Relaxed point defects in YAlO3 (Pnma)

Each is one defect in a periodic cell, named by the atoms that it adds and removes. Nearby atoms may have rearranged, and its site needn't be the most stable one. Unless it was free, the lattice is the bulk crystal's, which may come from another functional.

N in place of one O atom (Al16NO47Y16, charge +1, atomic moments summing to 1.5 μB), relaxed in r2SCAN:
80
Lattice="0 0 10.36 -5.3256 -7.3779 5.18 5.3256 -7.3779 5.18" pbc="T T T"
O 0.115 -1.834 3.023
O 1.564 -4.004 3.651
O -1.099 -4.007 4.111
Y 0.289 -5.532 5.109
Al -2.659 -7.373 5.191
Y -0.283 -1.848 5.244
O -2.774 -5.531 5.605
O 2.549 -5.532 5.597
O 1.111 -3.355 6.246
O -4.223 -7.704 6.267
O 1.092 -7.7 6.251
O -1.579 -7.683 6.733
O 3.737 -7.724 6.684
O -1.561 -3.385 6.708
O -0.091 -5.523 7.334
Y -2.921 -9.293 7.661
Y 2.369 -9.233 7.714
Al 5.234 -7.391 7.718
Al 0.001 -11.059 7.787
Al 0.004 -7.376 7.779
Y -2.317 -5.475 7.798
Y 2.919 -5.521 7.814
Al 0.022 -3.677 7.767
Al -0.003 -0.005 7.777
O 0.107 -9.219 8.203
O 0.125 -1.841 8.185
O 1.562 -11.384 8.841
O 1.561 -7.049 8.842
O 1.566 -4.002 8.842
N -3.842 -7.137 8.873
O -1.107 -11.38 9.288
O -1.097 -7.018 9.299
O 4.218 -7.037 9.283
O -1.094 -4.008 9.285
O -2.538 -9.195 9.9
O 2.779 -9.222 9.935
Y 0.279 -12.907 10.288
Y 0.298 -5.524 10.31
Al 2.666 -3.693 10.349
Al -2.662 -11.055 10.355
Al 2.661 -11.065 10.355
Y -0.264 -9.229 10.422
Al -2.594 -7.364 10.416
Al 2.663 -7.377 10.358
Y -0.292 -1.856 10.401
O -2.805 -5.536 10.789
O 2.569 -5.531 10.794
O 1.107 -10.747 11.432
O -4.216 -7.684 11.399
O 1.106 -7.698 11.432
O 1.102 -3.37 11.429
O -1.56 -10.731 11.868
O -1.549 -7.706 11.901
O 3.774 -7.7 11.877
O -1.564 -3.368 11.877
O -0.137 -12.922 12.497
O -0.117 -5.535 12.524
Al 0.001 -11.077 12.943
Y -2.927 -9.227 12.914
Y 2.379 -9.217 12.882
Al -0.004 -3.696 12.949
Al 0.007 -7.379 12.956
Y -2.38 -5.531 13.024
Y 2.936 -5.546 13.026
O 0.121 -9.23 13.381
O 1.552 -11.432 14.02
O -3.763 -7.065 14.019
O 1.559 -7.058 14.021
O -1.112 -11.38 14.452
O -1.099 -7.06 14.482
O 4.225 -7.07 14.477
O -2.546 -9.22 15.138
O 2.762 -9.236 15.099
Al 2.654 -11.074 15.535
Al 2.651 -7.386 15.535
Y 0.202 -12.849 15.557
Y -0.269 -9.209 15.589
O 1.091 -10.749 16.611
O -1.541 -10.77 17.041
O -0.114 -12.911 17.74

N in place of one O atom (Al16NO47Y16, charge +3), loosely relaxed in r2SCAN:
80
Lattice="0 0 10.36 -5.3256 -7.3779 5.18 5.3256 -7.3779 5.18" pbc="T T T"
Al 0.029 -3.704 2.62
O 0.23 -1.873 3.134
O 1.594 -4.036 3.683
O -1.071 -4.012 4.124
Y 0.321 -5.54 5.124
Al -2.576 -7.319 5.164
Al -2.642 -3.671 5.169
Y -0.257 -1.911 5.364
O -2.751 -5.504 5.543
O 2.595 -5.572 5.624
O 1.081 -7.717 6.264
O -4.231 -7.506 6.332
O 1.171 -3.398 6.289
O 3.689 -7.819 6.726
O -1.596 -7.65 6.73
O -1.527 -3.387 6.72
O -0.031 -5.524 7.365
N -4.298 -6.61 7.525
Y -2.803 -9.335 7.728
Y 2.26 -9.302 7.705
Al -0.035 -11.062 7.779
Al -0.027 -7.369 7.778
Y 2.846 -5.508 7.845
Y -2.266 -5.401 7.77
Al 0.06 -3.691 7.789
Al 4.925 -7.699 7.916
O 0.163 -1.849 8.147
O 0.013 -9.218 8.189
O 1.553 -11.341 8.828
O 1.518 -7.075 8.872
O 1.565 -3.984 8.883
O -1.124 -11.344 9.278
O -1.214 -7.007 9.282
O 4.199 -6.996 9.327
O -1.073 -3.979 9.313
O -2.555 -9.16 9.947
O 2.815 -9.218 9.913
Y 0.296 -12.876 10.123
Y 0.283 -5.538 10.328
Al -2.641 -11.083 10.378
Y -0.24 -9.253 10.435
Al 2.646 -7.396 10.38
Al -2.679 -3.718 10.362
Al 2.651 -3.696 10.379
Y -0.315 -1.91 10.354
Al -2.546 -7.381 10.546
O -2.835 -5.57 10.76
O 2.55 -5.538 10.8
O -4.225 -7.645 11.336
O 1.146 -10.733 11.447
O 1.111 -7.714 11.447
O 1.108 -3.334 11.469
O -1.507 -10.793 11.876
O 3.784 -7.701 11.891
O -1.567 -3.389 11.905
O -1.519 -7.714 11.957
O -0.035 -12.974 12.389
O -0.083 -5.541 12.536
Y 2.395 -9.21 12.897
Al 0.039 -11.036 12.961
Y -2.876 -9.262 12.969
Al -5.308 -7.4 12.956
Al 0.036 -7.381 12.977
Y 2.911 -5.581 13.023
Y -2.336 -5.5 13.047
O 0.124 -9.231 13.397
O 1.536 -11.462 14.03
O -3.738 -7.078 14.022
O 1.582 -7.085 14.038
O -1.121 -11.405 14.418
O -1.059 -7.063 14.489
O 4.253 -7.139 14.516
O 2.748 -9.265 15.118
O -2.58 -9.192 15.198
Y 0.179 -12.828 15.629
Y -0.264 -9.202 15.59
Al 2.651 -7.416 15.552
O 1.069 -10.778 16.615
O -1.531 -10.808 17.02
O -0.115 -12.923 17.82

N in place of one O atom (Al16NO47Y16, atomic moments summing to 0.8 μB), loosely relaxed in r2SCAN:
80
Lattice="0 0 10.36 -5.3256 -7.3779 5.18 5.3256 -7.3779 5.18" pbc="T T T"
Al 0.002 -3.688 2.59
O 0.098 -1.84 3.03
O 1.558 -4.006 3.664
O -1.103 -4.012 4.112
Y 0.283 -5.533 5.115
Y -0.29 -1.846 5.246
O -2.78 -5.536 5.615
O 2.546 -5.532 5.611
O -4.245 -7.698 6.212
O 1.098 -7.7 6.249
O 1.101 -3.363 6.25
O -1.57 -7.692 6.71
O 3.75 -7.709 6.686
O -1.563 -3.371 6.703
O -0.107 -5.53 7.331
Y -2.956 -9.216 7.705
Y 2.383 -9.226 7.71
Al 5.285 -7.378 7.739
Al 0.009 -7.378 7.773
Y -2.339 -5.53 7.821
Y 2.932 -5.526 7.834
Al 0.001 -3.687 7.769
O 0.116 -9.221 8.207
O 0.113 -1.844 8.199
O 1.561 -11.39 8.844
O 1.555 -7.051 8.842
O 1.56 -4.005 8.844
N -3.807 -7.101 8.859
O -1.102 -11.389 9.288
O -1.08 -7.043 9.298
O 4.183 -7.049 9.277
O -1.099 -4.013 9.288
O -2.536 -9.219 9.931
O 2.769 -9.225 9.932
Y 0.278 -12.914 10.285
Y 0.286 -5.523 10.306
Al -2.66 -11.064 10.36
Al 2.659 -11.068 10.365
Y -0.273 -9.229 10.426
Al -2.623 -7.363 10.389
Al 2.656 -7.375 10.359
Al -2.667 -3.693 10.362
Y -0.289 -1.852 10.415
O -2.757 -5.525 10.813
O 2.542 -5.529 10.801
O 1.102 -10.746 11.435
O -4.222 -7.705 11.427
O 1.102 -7.702 11.432
O 1.099 -3.361 11.432
O -1.563 -10.74 11.881
O -1.548 -7.703 11.893
O 3.768 -7.703 11.874
O -1.557 -3.358 11.88
O -0.128 -12.911 12.497
O -0.109 -5.531 12.524
Y -2.942 -9.222 12.884
Y 2.381 -9.222 12.88
Al 5.324 -7.376 12.949
Al -0.001 -11.072 12.95
Al 0.007 -7.381 12.955
Y -2.377 -5.526 13.022
Y 2.944 -5.527 13.017
O 0.124 -9.229 13.395
O 1.564 -11.423 14.018
O -3.757 -7.053 14.008
O 1.563 -7.05 14.02
O -1.104 -11.394 14.466
O -1.097 -7.054 14.474
O 4.222 -7.058 14.466
O -2.542 -9.221 15.104
O 2.771 -9.229 15.095
Y 0.267 -12.921 15.482
Al -2.659 -11.063 15.544
Al -2.665 -7.38 15.535
Al 2.658 -7.381 15.535
Y -0.279 -9.222 15.609
O 1.105 -10.74 16.612
O -1.556 -10.74 17.057
O -0.117 -12.912 17.703
Al -0.001 -11.066 18.126

N in place of one O atom (Al16NO47Y16, charge +2, atomic moments summing to 0.8 μB), loosely relaxed in r2SCAN:
80
Lattice="0 0 10.36 -5.3256 -7.3779 5.18 5.3256 -7.3779 5.18" pbc="T T T"
Al -0.001 -0.03 2.587
O 0.122 -1.851 3.002
O 1.611 -3.99 3.646
O -1.047 -3.897 4.102
O -1.624 -6.336 4.612
Y 0.384 -5.378 5.132
Al -2.61 -3.616 5.135
Y -0.271 -1.83 5.216
N -2.525 -5.613 5.416
O 2.607 -5.53 5.604
O 1.066 -7.694 6.22
O 1.123 -3.389 6.234
O -4.286 -7.763 6.255
O -1.613 -7.788 6.711
O 3.747 -7.705 6.687
O -1.546 -3.368 6.677
O -0.164 -5.545 7.325
Y 2.399 -9.203 7.699
Al -0.012 -7.386 7.742
Y -2.934 -9.284 7.785
Y 2.977 -5.547 7.834
Al -0.005 -3.698 7.762
Al -0.006 -0.032 7.772
Y -2.389 -5.563 7.924
O 0.131 -9.245 8.171
O 0.1 -1.867 8.196
O -3.753 -7.11 8.843
O 1.564 -7.049 8.806
O 1.567 -4.026 8.82
O 1.569 -11.411 8.875
O -1.08 -11.388 9.28
O -1.087 -7.076 9.305
O 4.235 -7.068 9.274
O -1.114 -4.012 9.275
O 2.764 -9.198 9.911
O -2.493 -9.228 9.996
Y 0.206 -12.948 10.277
Al 2.68 -7.373 10.329
Y 0.302 -5.518 10.266
Al 2.677 -3.708 10.341
Al -2.599 -11.069 10.368
Y -0.213 -9.269 10.373
Al -2.642 -7.398 10.373
Y -0.337 -1.884 10.415
O -2.77 -5.55 10.705
O 2.559 -5.545 10.771
O 1.161 -10.809 11.431
O -4.195 -7.706 11.447
O 1.135 -7.714 11.369
O 1.103 -3.384 11.406
O -1.506 -10.759 11.874
O 3.772 -7.703 11.864
O -1.572 -3.388 11.859
O -1.557 -7.651 11.996
O -0.059 -12.941 12.503
O -0.159 -5.556 12.56
Y -2.947 -9.261 12.839
Al 0.118 -7.378 12.786
Al 0.022 -11.08 12.946
Y 2.433 -9.254 12.888
Y -2.474 -5.494 12.895
Al -0.005 -3.683 12.935
Y 2.957 -5.536 12.981
O 0.122 -9.161 13.398
O 1.556 -11.378 14.021
O 1.454 -7.002 14.037
O -3.808 -7.089 14.068
O 4.165 -7.073 14.441
O -1.077 -11.417 14.459
O -2.461 -9.24 15.035
O 2.727 -9.226 15.112
Y 0.267 -12.947 15.479
Al 2.652 -11.072 15.522
Al 2.626 -7.38 15.537
Y -0.216 -9.325 15.645
Al -2.835 -7.598 15.625
O 1.13 -10.806 16.636
O -1.55 -10.778 17.048
O -0.078 -12.933 17.719
Al 0.011 -11.092 18.131

N in place of one O atom (Al40NO119Y40, charge -1), relaxed in r2SCAN:
200
Lattice="5.3256 7.3779 -10.36 5.3256 -7.3779 -10.36 -10.6511 7.3779 -5.18" pbc="T T T"
Y 2.339 5.599 -23.325
Al 0.013 7.396 -23.31
O 0.043 5.502 -22.93
O 4.223 3.349 -21.785
O -1.16 7.705 -21.805
O 2.798 5.5 -21.114
Y 5.602 1.842 -20.78
Al -2.654 3.689 -20.72
Al 2.663 3.679 -20.712
Y -0.245 5.574 -20.7
O 7.864 1.846 -20.293
O -2.801 9.222 -20.277
O 1.092 4.017 -19.652
O 1.115 7.034 -19.589
O 9.076 -0.321 -19.212
O -1.561 4.01 -19.201
O 3.761 3.993 -19.183
O -1.561 7.055 -19.199
O -0.114 1.841 -18.566
O 5.21 1.839 -18.56
O -0.11 9.217 -18.565
Y -2.935 5.53 -18.197
Y 2.375 5.533 -18.201
Al 5.322 -0.006 -18.127
Y -2.381 1.846 -18.066
Y 2.939 1.843 -18.064
Y 8.257 1.836 -18.069
Al -0.005 3.692 -18.133
Al 5.322 3.684 -18.127
Al -0.001 7.375 -18.119
Y -2.373 9.223 -18.07
O 0.104 5.527 -17.676
O 1.557 0.32 -17.061
O 6.866 0.323 -17.054
O -3.767 3.363 -17.063
O 1.556 3.358 -17.06
O 6.881 3.361 -17.059
O -3.764 7.705 -17.062
O -3.765 10.737 -17.064
O 1.556 7.707 -17.038
O -1.105 0.324 -16.614
O 4.215 0.321 -16.609
O -1.107 3.356 -16.611
O 4.221 3.36 -16.603
O -1.105 7.702 -16.603
O -1.102 10.739 -16.606
O 2.778 -1.848 -15.971
O 8.108 -1.848 -15.966
O -2.555 5.532 -15.977
O 2.772 5.53 -15.973
Y -5.046 1.833 -15.608
Y 0.268 1.84 -15.594
Y 5.598 1.842 -15.6
Y -5.043 9.225 -15.608
Y 0.279 9.223 -15.602
Y 5.045 -1.849 -15.478
Al -2.671 -0.005 -15.548
Al 2.657 -0.004 -15.54
Al 7.979 0 -15.538
Al -2.666 3.682 -15.535
Al 2.655 3.686 -15.541
Al 7.989 3.68 -15.54
Y -0.287 5.53 -15.469
Y 5.038 5.529 -15.479
Al -2.666 7.375 -15.538
Al 2.659 7.375 -15.535
Al -2.668 11.072 -15.53
O -2.783 1.84 -15.111
O 2.543 1.841 -15.108
O -2.779 9.22 -15.105
O 6.426 -3.368 -14.471
O -4.255 -0.321 -14.532
O 1.101 -0.33 -14.473
O 6.423 -0.332 -14.468
O -4.228 4.016 -14.472
O 1.098 4.009 -14.469
O 6.421 4.015 -14.471
O -4.228 7.049 -14.472
O 1.098 7.049 -14.463
O -4.236 11.376 -14.481
O 3.763 -3.363 -14.018
O -1.558 -0.333 -14.031
O 3.763 -0.328 -14.019
O -1.556 4.028 -14.032
O 3.759 4.011 -14.02
O 3.759 7.046 -14.018
O -1.569 7.051 -14.015
O -1.57 11.399 -14.012
O -0.113 1.837 -13.379
O 5.204 1.841 -13.383
O -5.485 1.864 -13.416
O -5.445 9.214 -13.389
O -0.12 9.22 -13.385
Y 2.378 -1.847 -13.012
Al -5.337 3.686 -12.953
Y -2.946 5.521 -13.009
Y 2.374 5.527 -13.011
Al -5.329 7.374 -12.951
Al -5.335 11.053 -12.961
Al -0.012 11.068 -12.95
Al 5.325 -3.691 -12.95
Al 0.001 -0.003 -12.948
Al 5.325 -0.003 -12.948
Y -2.423 1.791 -12.862
Y 2.935 1.842 -12.887
Al -0.017 3.678 -12.95
Al 5.323 3.686 -12.95
Al -0.008 7.376 -12.947
Y -2.39 9.233 -12.888
O 0.119 -1.85 -12.518
O 5.44 -1.847 -12.516
O -5.218 5.533 -12.517
O 0.108 5.53 -12.516
O 5.435 5.53 -12.513
O 1.557 -4.016 -11.882
N -3.778 0.289 -11.878
O 1.575 0.315 -11.889
O -3.77 3.373 -11.879
O 1.555 3.362 -11.881
O -3.769 7.704 -11.882
O 1.554 7.701 -11.879
O -3.776 10.744 -11.875
O 4.221 -4.016 -11.43
O -1.054 0.296 -11.407
O 4.227 0.321 -11.426
O -6.433 3.356 -11.43
O -1.103 3.369 -11.424
O 4.217 3.358 -11.434
O -6.431 7.7 -11.431
O -1.107 7.703 -11.427
O 4.214 7.703 -11.44
O -6.436 10.726 -11.436
O 2.774 -1.846 -10.797
O -2.55 5.534 -10.792
O 2.767 5.529 -10.797
Y -5.01 1.795 -10.472
Al 2.658 -3.689 -10.36
Al -2.674 -0.005 -10.378
Al 2.66 -0.003 -10.363
Y 0.264 1.839 -10.418
Al -2.663 3.686 -10.354
Al 2.651 3.682 -10.363
Al -2.668 7.375 -10.36
Al 2.657 7.376 -10.361
Y -5.054 9.224 -10.422
Y -0.284 -1.842 -10.299
Y 5.043 -1.848 -10.298
Y -5.605 5.518 -10.298
Y -0.281 5.528 -10.297
Y 5.034 5.525 -10.286
O 2.536 1.837 -9.933
O -2.742 1.859 -9.897
O -8.104 9.218 -9.924
O -2.785 9.217 -9.923
O 1.096 -3.367 -9.29
O 1.105 -0.33 -9.285
O -4.218 4.022 -9.283
O 1.097 4.012 -9.289
O -4.229 7.047 -9.291
O 1.095 7.052 -9.29
O 3.745 3.988 -8.851
O 3.755 -3.348 -8.844
O -1.558 -0.328 -8.83
O 3.76 -0.327 -8.841
O -6.891 4.011 -8.837
O -1.556 4.027 -8.833
O -6.889 7.047 -8.842
O -1.566 7.051 -8.836
O -0.111 1.844 -8.194
Y 2.379 -1.847 -7.83
Al -0.004 -0.004 -7.768
Al -5.323 3.678 -7.776
Al 0 3.69 -7.767
Y -8.273 5.53 -7.834
Y -2.95 5.53 -7.83
Y 2.402 5.534 -7.826
Al -5.33 7.372 -7.77
Y -2.388 1.835 -7.705
Y 2.934 1.842 -7.714
O 0.113 -1.849 -7.333
O -5.215 5.528 -7.332
O 0.123 5.531 -7.332
O 1.56 0.321 -6.7
O -3.763 3.361 -6.697
O 1.56 3.361 -6.697
O -9.086 7.7 -6.725
O -1.101 0.32 -6.242
O -1.101 3.363 -6.244
O 2.776 -1.85 -5.612
O -7.875 5.53 -5.626
Al 2.662 -0.005 -5.18
Y 0.282 1.843 -5.244
Al -2.664 3.686 -5.178
Y -5.62 5.528 -5.108
O -2.777 1.843 -4.738
O 1.094 -0.33 -4.118
O -4.227 4.009 -4.112
O -0.12 1.843 -3.027
Al -0.004 -0.004 -2.593
Y -2.386 1.843 -2.522
